Relaxed structures from a DFT study of gaseous ZnCl2(OMe2); name: dichloro(dimethyl ether)zinc

They can include metastable forms and fragments. An ion may have rearranged or come apart. Learned potentials proposed many of the starting structures.

The neutral form of ZnCl2(OMe2) (2 C, 2 Cl, 6 H, 1 O and 1 Zn atoms, singlet), relaxed in ωB97X-D3(BJ):
12
pbc="F F F"
Zn 1.913 -0.805 -0.237
Cl 2.073 -2.291 1.288
Cl 2.754 0.252 -1.89
C -0.518 1.037 -0.831
O 0.009 0.005 0.006
C -0.909 -0.434 1.009
H 0.255 1.294 -1.552
H -1.411 0.671 -1.347
H -0.773 1.909 -0.222
H -1.172 0.406 1.659
H -1.81 -0.833 0.534
H -0.411 -1.213 1.583

The cation of ZnCl2(OMe2) (2 C, 2 Cl, 6 H, 1 O and 1 Zn atoms, charge +1, doublet), relaxed in ωB97X-D3(BJ):
12
pbc="F F F"
Zn 1.638 -0.39 -0.488
Cl 3.101 -2.028 -0.468
Cl 3.402 0.501 -1.446
C -0.742 1.329 -0.195
O -0.133 0.026 0.028
C -1.007 -0.918 0.71
H -0.011 1.95 -0.711
H -1.631 1.196 -0.812
H -0.996 1.765 0.772
H -1.264 -0.51 1.688
H -1.897 -1.07 0.1
H -0.459 -1.852 0.822

The anion of ZnCl2(OMe2) (2 C, 2 Cl, 6 H, 1 O and 1 Zn atoms, charge -1, doublet), relaxed in ωB97X-D3(BJ):
12
pbc="F F F"
Zn 0.618 3.39 0.5
Cl 1.715 1.772 1.675
Cl -0.947 2.669 -0.995
C -0.975 -0.904 0.698
O -0.321 -1.691 -0.282
C 0.649 -0.928 -0.976
H -1.708 -1.547 1.191
H -0.263 -0.517 1.436
H -1.481 -0.045 0.24
H 1.111 -1.588 -1.715
H 0.19 -0.069 -1.48
H 1.414 -0.543 -0.291

The neutral form of ZnCl(OMe2) (2 C, 1 Cl, 6 H, 1 O and 1 Zn atoms, doublet), relaxed in ωB97X-D3(BJ):
11
pbc="F F F"
Zn -0.564 -2.369 0.096
Cl -0.36 -2.57 2.273
C -0.063 0.398 -1.429
O -0.1 -0.242 -0.161
C 0.25 0.625 0.918
H 0.945 0.77 -1.638
H -0.772 1.231 -1.453
H -0.343 -0.344 -2.177
H 1.267 1.003 0.776
H -0.453 1.463 0.963
H 0.193 0.036 1.831

The cation of ZnCl(OMe2) (2 C, 1 Cl, 6 H, 1 O and 1 Zn atoms, charge +1, singlet), relaxed in ωB97X-D3(BJ):
11
pbc="F F F"
Zn -0.387 -1.867 0.682
Cl -0.811 -3.742 1.376
C -0.058 0.212 -1.364
O 0.004 -0.149 0.049
C 0.312 0.975 0.928
H 0.911 0.615 -1.656
H -0.851 0.948 -1.499
H -0.277 -0.693 -1.928
H 1.282 1.379 0.638
H -0.475 1.722 0.825
H 0.35 0.599 1.949

The anion of ZnCl(OMe2) (2 C, 1 Cl, 6 H, 1 O and 1 Zn atoms, charge -1, singlet), relaxed in ωB97X-D3(BJ):
11
pbc="F F F"
Zn 0.232 3.215 0.559
Cl -1.94 2.058 1.065
C -0.175 -0.419 -1.276
O 0.306 -1.405 -0.381
C 0.561 -0.846 0.894
H 0.579 0.363 -1.442
H -0.392 -0.919 -2.223
H -1.078 0.067 -0.888
H -0.333 -0.366 1.306
H 1.353 -0.086 0.839
H 0.887 -1.661 1.545
